Relaxed structures from a DFT study of the aqueous equilibrium [Sb(C3H2O4)(OH)(H2O)2] ⇌ [Sb(C3H2O4)(OH)2(H2O)]⁻ + H⁺; ligand, in any protonation state: malonate

They can include metastable forms and fragments. Learned potentials proposed many of the starting structures.

A dissolved species (3 C, 5 H, 6 O and 1 Sb atoms, singlet), relaxed in B3LYP-D4 in a continuum of water:
15
pbc="F F F"
Sb 1.709 0.014 0.107
O 0.092 1.091 -0.647
C -1.134 1.196 -0.181
O -1.93 1.975 -0.694
C -1.558 0.297 0.968
C -0.625 0.219 2.168
O 0.656 0.072 1.946
O -1.077 0.259 3.308
H -2.557 0.594 1.305
H -1.623 -0.726 0.557
O 2.018 -0.024 -2.341
O 0.88 -1.789 -0.13
H 2.714 -0.647 -2.612
H 1.216 -2.232 -0.927
H 1.221 -0.298 -2.827

A dissolved species (3 C, 3 H, 5 O and 1 Sb atoms, singlet), relaxed in B3LYP-D4 in a continuum of water:
12
pbc="F F F"
Sb 2.045 0.789 -0.279
O 0.359 1.584 0.603
C -0.792 0.994 0.872
O -1.666 1.588 1.484
C -1.019 -0.417 0.356
C 0.096 -1.433 0.546
O 1.335 -1.069 0.265
O -0.149 -2.573 0.909
H -1.941 -0.814 0.794
H -1.171 -0.327 -0.735
O 1.155 0.685 -2.054
H 1.748 0.993 -2.762

A dissolved species (3 C, 7 H, 7 O and 1 Sb atoms, singlet), relaxed in B3LYP-D4 in a continuum of water:
18
pbc="F F F"
Sb -1.88 -0.735 1.916
O 2.07 -0.232 0.189
C 2.185 -0.363 -1.016
O 3.362 -0.447 -1.628
C 1.032 -0.448 -1.993
C -0.281 -0.365 -1.254
O -0.748 -1.328 -0.649
O -0.84 0.822 -1.258
H 1.103 -1.41 -2.523
H 1.136 0.361 -2.73
O -2.577 0.224 3.545
O -0.097 0.163 2.164
O -2.589 0.7 0.612
H 4.084 -0.388 -0.973
H -1.616 0.834 -0.581
H -2.185 1.108 3.654
H 0.552 -0.053 1.465
H -2.71 1.557 1.059

A dissolved species (3 C, 5 H, 6 O and 1 Sb atoms, singlet), relaxed in B3LYP-D4 in a continuum of water:
15
pbc="F F F"
Sb 2.212 -1.35 -1.337
O -1.494 1.525 2.192
C -1.864 0.308 1.793
O -2.391 -0.501 2.532
C -1.543 0.048 0.341
C -0.107 -0.412 0.151
O 0.218 -0.633 -1.092
O 0.678 -0.568 1.086
H -1.695 0.957 -0.26
H -2.208 -0.737 -0.046
O 2.938 0.514 -1.245
O 1.978 -1.208 -3.308
H -1.691 1.637 3.142
H 3.254 0.735 -0.352
H 1.715 -0.316 -3.597

A dissolved species (3 C, 7 H, 7 O and 1 Sb atoms, singlet), relaxed in B3LYP-D4 in a continuum of water:
18
pbc="F F F"
Sb -0.55 -0.798 0.05
O -0.283 0.86 -1.249
C 0.843 1.413 -1.617
O 0.864 2.356 -2.404
C 2.138 0.835 -1.064
C 2.179 0.642 0.446
O 1.187 0.006 1.008
O 3.135 1.052 1.102
H 2.257 -0.167 -1.516
H 2.98 1.459 -1.378
O -0.388 -2.036 2.325
O -1.661 0.467 1.124
O -2.64 -0.82 -1.51
H -0.181 -1.409 3.038
H -2.245 -0.019 1.731
H -3.288 -1.459 -1.17
H -1.248 -2.416 2.572
H -3.1 0.035 -1.486

A dissolved species with 12 outer waters (3 C, 29 H, 18 O and 1 Sb atoms, singlet), relaxed in B3LYP-D4 in a continuum of water:
51
pbc="F F F"
Sb 2.321 0.051 1.219
O 0.865 1.549 1.272
C -0.22 1.701 1.98
O -0.932 2.695 1.818
C -0.647 0.629 2.96
C 0.417 -0.092 3.767
O 1.545 -0.385 3.22
O 0.159 -0.423 4.937
H -1.396 1.051 3.638
H -1.154 -0.149 2.362
O 2.203 0.802 -0.94
O 1.14 -1.459 0.675
H 2.697 0.211 -1.569
H 1.208 -1.709 -0.282
H 1.251 0.885 -1.268
O -1.381 -2.209 1.232
H -1.459 -3.14 0.974
H -0.425 -1.981 1.101
O -0.019 -0.726 -3.728
H -0.088 0.079 -3.165
H 0.746 -0.566 -4.331
O -0.757 3.652 -0.828
H -1.657 3.97 -1.065
H -0.804 3.421 0.126
O -2.511 -1.791 -3.191
H -2.455 -2.755 -3.114
H -1.631 -1.511 -3.528
O 2.343 -0.38 -5.118
H 2.522 0.538 -5.374
H 2.868 -0.524 -4.297
O -0.28 1.135 -1.736
H -0.484 2.072 -1.484
H -0.961 0.576 -1.277
O 1.223 -2.344 -1.922
H 0.999 -3.278 -2.05
H 0.683 -1.833 -2.582
O 3.419 -0.938 -2.621
H 4.307 -1.262 -2.407
H 2.788 -1.657 -2.372
O -2.254 -0.45 -0.735
H -2.409 -0.98 -1.549
H -1.986 -1.103 -0.047
O -2.222 0.194 6.221
H -2.086 -0.091 7.137
H -1.377 -0.022 5.764
O 2.027 -1.956 6.301
H 2.804 -2.032 5.728
H 1.394 -1.406 5.783
O -3.318 4.522 -1.524
H -3.691 3.988 -2.244
H -3.327 5.429 -1.868

A dissolved species with 12 outer waters (3 C, 29 H, 18 O and 1 Sb atoms, singlet), relaxed in B3LYP-D4 in a continuum of water:
51
pbc="F F F"
Sb 1.369 -1.448 -3.058
O -2.366 -0.299 1.262
C -2.595 -1.469 0.702
O -2.883 -2.476 1.34
C -2.435 -1.453 -0.798
C -0.966 -1.476 -1.204
O -0.747 -1.249 -2.454
O -0.06 -1.721 -0.393
H -2.9 -0.552 -1.223
H -2.919 -2.336 -1.239
O 1.699 0.414 -2.385
O 0.736 -0.77 -4.832
H -2.182 -0.377 2.273
H 2.202 0.448 -1.527
H -0.048 -0.163 -4.763
O -0.26 1.67 4.354
H 0.333 1.569 3.577
H 0.315 1.528 5.14
O -1.373 0.977 -4.634
H -1.089 1.46 -3.82
H -1.34 1.637 -5.343
O 1.218 1.105 1.95
H 1.03 0.144 2.086
H 0.483 1.423 1.366
O 3.067 0.615 -0.038
H 3.701 1.347 -0.08
H 2.449 0.85 0.699
O -3.747 -2.299 4.059
H -3.463 -2.421 3.127
H -3.596 -3.159 4.48
O -1.627 -0.546 3.681
H -1.253 0.273 4.101
H -2.311 -0.965 4.239
O 3.667 -1.206 -4.169
H 4.278 -0.796 -3.536
H 3.547 -0.54 -4.896
O -0.354 2.084 -2.318
H 0.452 1.491 -2.345
H -0.021 2.979 -2.486
O -0.885 1.951 0.407
H -0.726 1.986 -0.565
H -1.47 1.182 0.551
O 0.592 -1.572 2.303
H 0.254 -1.702 1.391
H -0.204 -1.389 2.845
O 2.769 0.413 -6.151
H 2.79 1.361 -5.948
H 1.927 0.078 -5.743
O 1.264 1.232 6.648
H 1.648 0.341 6.652
H 2.029 1.824 6.723

A dissolved species with 12 outer waters (3 C, 31 H, 19 O and 1 Sb atoms, singlet), relaxed in B3LYP-D4 in a continuum of water:
54
pbc="F F F"
Sb 1.694 -0.301 -1.211
O 1.95 1.794 -1.328
C 1.249 2.718 -1.913
O 1.517 3.912 -1.742
C 0.062 2.341 -2.78
C 0.161 1.099 -3.65
O 0.7 0.029 -3.141
O -0.303 1.112 -4.791
H -0.777 2.161 -2.084
H -0.21 3.2 -3.401
O 0.603 -2.875 -1.387
O -0.126 -0.077 -0.398
O 2.543 0.252 0.9
H -0.254 -2.834 -0.936
H 0.396 -2.88 -2.357
H -0.194 -0.509 0.5
H 2.052 1.014 1.327
H 2.453 -0.554 1.486
O 0.204 -2.516 -4.047
H 0.33 -1.55 -3.897
H -0.699 -2.609 -4.387
O 1.277 2.398 1.9
H 1.832 3.149 1.578
H 0.426 2.462 1.394
O -3.94 -2.138 -0.36
H -3.804 -3.089 -0.482
H -3.3 -1.701 -0.983
O -3.157 -1.345 2.108
H -3.481 -1.659 1.222
H -3.638 -1.867 2.768
O -0.419 -1.172 2.066
H -0.266 -0.448 2.717
H -1.385 -1.36 2.124
O -0.041 0.959 3.808
H 0.312 0.875 4.706
H 0.567 1.564 3.324
O 2.192 -2.049 2.231
H 2.403 -2.697 1.516
H 1.213 -1.973 2.222
O -2.212 -0.803 -1.966
H -1.434 -0.542 -1.41
H -1.831 -1.326 -2.687
O -1.096 2.31 0.554
H -0.797 1.481 0.111
H -1.703 2.001 1.266
O -2.618 1.361 2.71
H -1.8 1.25 3.239
H -2.884 0.443 2.486
O 2.731 4.424 0.708
H 2.398 4.259 -0.206
H 3.677 4.217 0.67
O 2.75 -3.719 0.101
H 2.694 -4.669 0.284
H 1.981 -3.522 -0.483

A dissolved species (3 C, 4 H, 6 O and 1 Sb atoms, charge -1, singlet), relaxed in B3LYP-D4 in a continuum of water:
14
pbc="F F F"
Sb 1.841 -0.436 0.196
O 0.5 0.939 1.562
C -0.733 1.253 1.409
O -1.377 1.93 2.23
C -1.45 0.736 0.159
C -0.688 0.886 -1.144
O 0.504 0.355 -1.242
O -1.198 1.466 -2.104
H -2.425 1.225 0.063
H -1.614 -0.344 0.318
O 0.596 -1.809 0.975
O 2.23 -1.866 -1.253
H 0.743 -2.661 0.53
H 3.071 -1.675 -1.7

A dissolved species (3 C, 6 H, 7 O and 1 Sb atoms, charge -1, singlet), relaxed in B3LYP-D4 in a continuum of water:
17
pbc="F F F"
Sb -0.741 0.336 2.185
O 1.643 -1.065 -1.272
C 0.973 -0.709 -2.285
O 1.418 -0.648 -3.457
C -0.514 -0.327 -2.101
C -0.967 -0.436 -0.668
O -0.639 0.585 0.084
O -1.558 -1.426 -0.228
H -0.64 0.705 -2.46
H -1.118 -0.991 -2.735
O 0.556 1.848 2.381
O -2.143 1.799 2.247
O 1.479 -1.026 1.421
H 1.473 1.527 2.376
H -3.029 1.421 2.371
H 1.517 -1.008 0.427
H 2.291 -0.583 1.714

A dissolved species (3 C, 6 H, 7 O and 1 Sb atoms, charge -1, singlet), relaxed in B3LYP-D4 in a continuum of water:
17
pbc="F F F"
Sb 0.763 1.293 1.716
O -0.705 -2.283 -0.381
C -1.107 -1.867 -1.506
O -1.344 -2.593 -2.5
C -1.343 -0.35 -1.699
C -1.062 0.442 -0.448
O 0.205 0.699 -0.241
O -1.948 0.778 0.342
H -2.387 -0.204 -2.008
H -0.689 -0.012 -2.517
O 2.617 0.632 1.343
O 1.329 3.097 0.957
O 0.449 -1.354 1.872
H 3.17 1.347 0.984
H 0.689 3.789 1.193
H 1.333 -1.754 1.873
H 0.03 -1.659 1.022

A dissolved species (3 C, 6 H, 7 O and 1 Sb atoms, charge -1, singlet), relaxed in B3LYP-D4 in a continuum of water:
17
pbc="F F F"
Sb -1.266 -1.348 0.867
O 1.506 3.723 -0.154
C 1.111 2.532 -0.163
O 0.046 2.123 -0.709
C 2.025 1.504 0.546
C 1.477 0.102 0.457
O 1.896 -0.708 -0.384
O 0.512 -0.164 1.293
H 2.117 1.809 1.599
H 3.021 1.555 0.083
O -1.733 0.034 -0.508
O -0.207 -2.532 -0.368
O -3.074 -2.585 -0.283
H 0.657 -2.085 -0.514
H -1.056 0.758 -0.549
H -3.077 -2.414 -1.241
H -3.951 -2.304 0.028

A dissolved species with 12 outer waters (3 C, 28 H, 18 O and 1 Sb atoms, charge -1, singlet), relaxed in B3LYP-D4 in a continuum of water:
50
pbc="F F F"
Sb 1.28 -0.87 0.744
O -0.128 0.218 2.345
C -1.239 0.818 2.141
O -1.665 1.744 2.858
C -2.054 0.365 0.932
C -1.316 0.56 -0.377
O -0.136 0.05 -0.527
O -1.846 1.184 -1.31
H -3.009 0.896 0.895
H -2.241 -0.716 1.041
O 0.073 -2.426 1.171
O 1.828 -1.842 -1.011
H 0.283 -3.213 0.62
H 2.635 -1.411 -1.387
O 0.889 -0.467 4.766
H 1.854 -0.476 4.683
H 0.565 -0.077 3.918
O -0.917 1.979 -5.906
H -1.754 1.534 -6.104
H -0.643 1.617 -5.027
O -4.334 2.402 -1.105
H -4.479 2.8 -1.976
H -3.455 1.966 -1.174
O -0.397 -2.811 3.84
H 0.118 -2.083 4.253
H -0.204 -2.721 2.874
O -2.935 -1.727 3.891
H -2.041 -2.149 3.895
H -3.505 -2.356 4.357
O 0.298 -1.678 -3.247
H 0.839 -1.758 -2.416
H 0.827 -2.108 -3.934
O 0.383 3.63 2.385
H -0.33 3.031 2.697
H 0.904 3.83 3.178
O 2.28 1.873 -2.189
H 1.435 1.607 -2.621
H 2.059 2.037 -1.247
O 1.943 2.236 0.56
H 1.38 2.733 1.202
H 2.791 2.114 1.011
O 1.043 -4.394 -0.664
H 1.448 -3.538 -0.953
H 0.398 -4.61 -1.354
O 3.845 -0.361 -2.189
H 4.625 -0.171 -1.647
H 3.318 0.481 -2.19
O -0.066 1.038 -3.47
H 0.088 0.06 -3.47
H -0.735 1.163 -2.758

A dissolved species with 12 outer waters (3 C, 30 H, 19 O and 1 Sb atoms, charge -1, singlet), relaxed in B3LYP-D4 in a continuum of water:
53
pbc="F F F"
Sb 0.052 1.462 3.054
O -0.835 -1.445 -0.192
C -1.675 -0.86 -0.935
O -2.144 -1.336 -1.999
C -2.145 0.55 -0.547
C -1.791 0.881 0.878
O -0.606 1.392 1.057
O -2.548 0.634 1.825
H -3.23 0.617 -0.693
H -1.653 1.254 -1.235
O 1.914 1.78 2.362
O -0.478 3.438 2.911
O 0.427 -1.104 2.287
H 1.951 2.31 1.519
H -0.48 3.874 3.779
H 1.399 -1.109 2.133
H 0.012 -1.194 1.401
O -1.401 -3.337 -3.682
H -1.649 -2.648 -3.015
H -2.2 -3.873 -3.796
O 0.669 -4.69 -2.469
H -0.078 -4.263 -2.955
H 0.433 -4.547 -1.522
O -3.955 -0.007 -3.573
H -3.99 -0.539 -4.382
H -3.302 -0.475 -2.997
O 2.005 3.24 0.069
H 1.286 3.909 0.227
H 2.823 3.75 -0.033
O -4.853 -0.861 1.343
H -4.053 -0.319 1.526
H -5.331 -0.885 2.185
O 2.643 -2.871 -2.864
H 3.478 -3.261 -2.564
H 1.961 -3.583 -2.73
O -0.163 -4.072 0.096
H 0.532 -4.02 0.769
H -0.437 -3.134 -0.054
O 3.163 -0.615 2.04
H 3.653 -0.819 2.85
H 2.827 0.308 2.168
O -0.088 4.834 0.662
H 0.135 5.752 0.877
H -0.263 4.393 1.536
O 3.222 3.451 4.142
H 2.771 4.302 4.045
H 2.763 2.857 3.502
O 1.34 1.631 -2.148
H 1.508 0.718 -1.817
H 1.571 2.209 -1.39
O 1.797 -0.898 -1.116
H 0.918 -1.183 -0.797
H 2.095 -1.602 -1.738

A dissolved species with 12 outer waters (3 C, 32 H, 20 O and 1 Sb atoms, charge -1, singlet), relaxed in B3LYP-D4 in a continuum of water:
56
pbc="F F F"
Sb 1.518 1.287 0.491
O -0.923 -2.77 -1.196
C -1.299 -2.219 -2.267
O -2.141 -2.717 -3.066
C -0.686 -0.868 -2.658
C -0.28 -0.031 -1.465
O 0.99 0.11 -1.264
O -1.131 0.493 -0.726
H -1.416 -0.302 -3.253
H 0.189 -1.075 -3.291
O 3.413 0.761 0.043
O 1.456 2.814 -0.837
O 0.826 -2.427 0.877
H 3.685 1.141 -0.824
H 1.518 3.701 -0.403
H 1.745 -2.249 0.57
H 0.27 -2.472 0.064
O 2.722 2.993 1.989
H 3.676 2.815 1.974
H 2.417 2.819 2.93
O -0.195 2.867 -3.035
H 0.39 2.835 -2.241
H 0.343 3.3 -3.714
O 1.752 2.507 4.406
H 1.59 1.53 4.508
H 2.315 2.755 5.154
O -3.232 -2.688 0.437
H -2.366 -2.844 0.003
H -3.51 -1.816 0.052
O -2.726 -2.343 3.093
H -2.962 -2.473 2.138
H -3.468 -1.848 3.471
O -4.249 -0.993 -3.433
H -3.497 -1.632 -3.424
H -5.041 -1.546 -3.515
O -0.453 -0.802 2.655
H 0.036 -1.353 1.994
H -1.255 -1.328 2.88
O 1.234 -0.138 4.628
H 0.603 -0.417 3.906
H 2.02 -0.691 4.502
O 3.438 -1.956 0.033
H 3.51 -0.967 0.03
H 4.091 -2.256 0.683
O -3.787 -0.277 -0.751
H -2.854 0.039 -0.791
H -4.015 -0.494 -1.684
O 3.648 2.219 -2.39
H 4.314 2.923 -2.359
H 2.85 2.601 -1.954
O -4.084 -4.283 -1.823
H -4.004 -3.859 -0.945
H -3.376 -3.826 -2.333
O 1.747 5.156 0.61
H 2.443 5.746 0.282
H 2.2 4.548 1.239
